Relaxed structures: Zn0.1875Cd0.8125Se/Hg0.1875Cd0.5Mg0.3125Se on Zn0.125Cd0.875Se(001)

Each layer is strained to the substrate's lattice, and an alloy is one quasirandom cell.

Bulk Hg0.1875Cd0.5Mg0.3125Se, strained in its (001) plane (8 Cd, 3 Hg, 5 Mg and 16 Se atoms), relaxed in r2SCAN+rVV10:
32
Lattice="8.5659 0 0 0 8.5659 0 0 0 12.1505" pbc="T T T"
Cd 0.014 4.3 0.721
Cd 4.258 4.296 0.731
Hg 0.021 8.539 0.721
Cd 4.259 8.552 0.74
Se 6.414 0 2.266
Se 2.136 4.325 2.312
Se 6.42 4.289 2.253
Se 2.15 8.498 2.332
Cd 2.146 2.134 3.798
Cd 6.409 2.149 3.803
Mg 2.164 6.4 3.815
Cd 6.409 6.423 3.818
Se 8.56 2.144 5.333
Se 0.051 6.418 5.271
Se 4.231 6.478 5.33
Se 4.279 2.106 5.373
Cd 4.268 4.303 6.845
Mg 4.281 8.564 6.835
Hg 0.012 4.302 6.895
Hg 0.014 8.543 6.889
Se 2.229 0 8.394
Se 6.396 4.346 8.416
Se 6.352 8.516 8.361
Se 2.17 4.284 8.462
Mg 2.162 2.118 9.841
Mg 2.162 6.449 9.845
Cd 6.418 2.131 9.867
Mg 6.401 6.452 9.888
Se 0.062 2.149 11.323
Se 0.008 6.409 11.26
Se 4.271 6.429 11.311
Se 4.227 2.137 11.36

A superlattice of the two layers (34 Cd, 4 Hg, 6 Mg, 48 Se and 4 Zn atoms), relaxed in r2SCAN:
96
Lattice="8.5659 0 0 0 8.5659 0 0 0 36.1718" pbc="T T T"
Cd 0.004 4.295 0.677
Zn 0.008 8.557 0.722
Cd 4.278 4.295 0.756
Cd 4.281 8.555 0.758
Se 6.562 8.557 2.139
Se 6.454 4.29 2.242
Se 2.008 8.564 2.155
Se 2.11 4.285 2.256
Cd 2.055 2.115 3.747
Cd 6.511 2.114 3.731
Cd 6.511 6.452 3.748
Cd 2.054 6.452 3.752
Se 4.287 2.135 5.158
Se 4.283 6.432 5.165
Se 8.561 2.142 5.409
Se 8.563 6.424 5.417
Cd 4.282 0.003 6.691
Zn 8.563 0.002 6.693
Cd 4.282 4.281 6.693
Zn 8.563 4.281 6.71
Se 2.025 0.001 8.075
Se 6.538 0 8.077
Se 2.02 4.283 8.109
Se 6.542 4.283 8.111
Cd 2.066 2.124 9.639
Cd 6.496 2.124 9.639
Cd 2.066 6.442 9.64
Cd 6.496 6.443 9.64
Se 4.282 2.138 11.078
Se 4.282 6.426 11.082
Se 8.563 2.027 11.282
Se 8.563 6.539 11.284
Cd 4.283 0.001 12.633
Cd 4.284 4.28 12.617
Zn 8.562 0.001 12.685
Cd 8.562 4.281 12.673
Se 2.04 0.002 14.067
Se 6.522 0.004 14.075
Se 2.159 4.278 14.173
Se 6.405 4.275 14.182
Cd 2.127 2.107 15.668
Cd 6.438 2.106 15.685
Cd 2.128 6.456 15.656
Cd 6.436 6.456 15.663
Se 4.275 2.12 17.204
Se 0.008 2.155 17.239
Se 0.002 6.401 17.216
Se 4.28 6.447 17.186
Cd 4.266 4.29 18.721
Cd 0.011 4.286 18.807
Hg 0.017 8.552 18.781
Cd 4.268 8.561 18.764
Se 6.404 0.002 20.309
Se 2.166 4.33 20.337
Se 6.396 4.286 20.293
Se 2.165 8.511 20.356
Cd 2.163 2.141 21.824
Cd 6.401 2.148 21.84
Mg 2.166 6.415 21.822
Cd 6.397 6.424 21.847
Se 0.003 2.145 23.342
Se 0.057 6.421 23.27
Se 4.216 6.483 23.348
Se 4.279 2.097 23.411
Hg 0.021 4.307 24.891
Cd 4.265 4.308 24.854
Hg 0.022 8.541 24.891
Mg 4.272 8.553 24.856
Se 6.402 4.344 26.404
Se 6.353 8.506 26.354
Se 2.228 8.561 26.409
Se 2.168 4.286 26.464
Mg 2.151 2.125 27.831
Cd 6.407 2.129 27.848
Mg 2.159 6.439 27.843
Mg 6.414 6.441 27.864
Se 0.009 6.402 29.228
Se 0.055 2.152 29.291
Se 4.216 2.153 29.34
Se 4.281 6.412 29.28
Cd 0.019 4.299 30.835
Hg 0.025 8.538 30.822
Cd 4.261 8.548 30.837
Cd 4.258 4.301 30.883
Se 6.444 4.289 32.382
Se 2.154 8.499 32.422
Se 6.416 8.56 32.351
Se 2.116 4.343 32.45
Cd 2.115 2.123 33.895
Cd 6.453 2.125 33.9
Mg 2.115 6.436 33.928
Cd 6.45 6.44 33.924
Se 4.284 2.144 35.405
Se 4.232 6.423 35.366
Se 0.049 6.55 35.445
Se 0.001 2.018 35.482
